Relaxed crystal structures

CaBiS2Cl (C2/m), relaxed in r2SCAN+rVV10:
{"group": "C2/m", "cell": {"a": 13.2, "b": 3.992, "c": 9.892, "beta": 92.29}, "sites": [["Ca", "2a", 0, 0, 0], ["Ca", "2c", 0, 0, 0.5], ["Bi", "4i", 0.2748, 0, 0.3078], ["S", "4i", 0.0982, 0, 0.7522], ["S", "4i", 0.3566, 0, 0.552], ["Cl", "4i", 0.372, 0, 0.9123]]}

Ca3BiN (Pm-3m), relaxed in PBEsol:
{"group": "Pm-3m", "cell": {"a": 4.845}, "sites": [["Bi", "1a", 0, 0, 0], ["N", "1b", 0.5, 0.5, 0.5], ["Ca", "3c", 0, 0.5, 0.5]]}

Ca6CBi2O (Fm-3m), relaxed in r2SCAN+rVV10:
{"group": "Fm-3m", "cell": {"a": 9.817}, "sites": [["C", "4a", 0, 0, 0], ["O", "4b", 0.5, 0.5, 0.5], ["Bi", "8c", 0.25, 0.25, 0.25], ["Ca", "24e", 0.2486, 0, 0]]}

Ca3CTe (Pm-3m), relaxed in r2SCAN+rVV10:
{"group": "Pm-3m", "cell": {"a": 4.989}, "sites": [["Te", "1a", 0, 0, 0], ["C", "1b", 0.5, 0.5, 0.5], ["Ca", "3c", 0, 0.5, 0.5]]}

Ca6BiAsN2 (P4/mmm), relaxed in r2SCAN+rVV10:
{"group": "P4/mmm", "cell": {"a": 6.785, "c": 4.788}, "sites": [["Bi", "1a", 0, 0, 0], ["As", "1c", 0.5, 0.5, 0], ["Ca", "2f", 0, 0.5, 0], ["N", "2e", 0, 0.5, 0.5], ["Ca", "4k", 0.2549, 0.2549, 0.5]]}

Ca6BiAsN2 (P4/mmm), relaxed in r2SCAN+rVV10:
{"group": "P4/mmm", "cell": {"a": 4.795, "c": 9.589}, "sites": [["Bi", "1a", 0, 0, 0], ["As", "1b", 0, 0, 0.5], ["Ca", "1c", 0.5, 0.5, 0], ["Ca", "1d", 0.5, 0.5, 0.5], ["N", "2h", 0.5, 0.5, 0.2537], ["Ca", "4i", 0, 0.5, 0.2575]]}

Ca4BiSe2Br (Cmmm), relaxed in r2SCAN+rVV10:
{"group": "Cmmm", "cell": {"a": 12.255, "b": 8.576, "c": 4.371}, "sites": [["Bi", "2a", 0, 0, 0], ["Br", "2b", 0.5, 0, 0], ["Se", "4f", 0.25, 0.25, 0.5], ["Ca", "4g", 0.2448, 0, 0], ["Ca", "4j", 0, 0.2398, 0.5]]}

Ca4BiTe2I (Cmmm), relaxed in r2SCAN+rVV10:
{"group": "Cmmm", "cell": {"a": 12.875, "b": 9.073, "c": 4.565}, "sites": [["Bi", "2a", 0, 0, 0], ["I", "2b", 0.5, 0, 0], ["Te", "4f", 0.25, 0.25, 0.5], ["Ca", "4g", 0.2383, 0, 0], ["Ca", "4j", 0, 0.2269, 0.5]]}

Ca4BiAsI2 (R-3m), relaxed in PBEsol:
{"group": "R-3m", "cell": {"a": 4.466, "c": 44.435}, "sites": [["Bi", "3a", 0, 0, 0], ["As", "3b", 0, 0, 0.5], ["Ca", "6c", 0, 0, 0.1353], ["Ca", "6c", 0, 0, 0.3703], ["I", "6c", 0, 0, 0.2474]]}

Ca4BiAsI2 (R-3m), relaxed in r2SCAN+rVV10:
{"group": "R-3m", "cell": {"a": 4.497, "c": 44.766}, "sites": [["Bi", "3a", 0, 0, 0], ["As", "3b", 0, 0, 0.5], ["Ca", "6c", 0, 0, 0.1354], ["Ca", "6c", 0, 0, 0.37], ["I", "6c", 0, 0, 0.2475]]}
